Relaxed crystal structures

ScTeBr (P21/m), relaxed in r2SCAN+D4:
{"group": "P2_1/m", "cell": {"a": 12.13, "b": 3.978, "c": 8.104, "beta": 107.3}, "sites": [["Sc", "2e", 0.1277, 0.25, 0.2041], ["Sc", "2e", 0.3706, 0.75, 0.074], ["Te", "2e", 0.1268, 0.75, 0.9368], ["Te", "2e", 0.3751, 0.25, 0.3209], ["Br", "2e", 0.1175, 0.75, 0.4198], ["Br", "2e", 0.3889, 0.25, 0.8388]]}

YTeBr (P21/m), relaxed in r2SCAN+D4:
{"group": "P2_1/m", "cell": {"a": 12.78, "b": 4.25, "c": 8.293, "beta": 107.64}, "sites": [["Y", "2e", 0.1251, 0.25, 0.2132], ["Y", "2e", 0.371, 0.75, 0.0814], ["Te", "2e", 0.1266, 0.75, 0.94], ["Te", "2e", 0.3736, 0.25, 0.3306], ["Br", "2e", 0.1161, 0.75, 0.4324], ["Br", "2e", 0.3896, 0.25, 0.8413]]}

Sc2Te2ICl (P21/m), relaxed in r2SCAN+D4:
{"group": "P2_1/m", "cell": {"a": 11.886, "b": 4.02, "c": 8.645, "beta": 111.06}, "sites": [["Sc", "2e", 0.1415, 0.25, 0.1967], ["Sc", "2e", 0.3809, 0.75, 0.0702], ["Te", "2e", 0.1258, 0.75, 0.943], ["Te", "2e", 0.3991, 0.25, 0.3061], ["I", "2e", 0.1408, 0.75, 0.4365], ["Cl", "2e", 0.3881, 0.25, 0.8665]]}
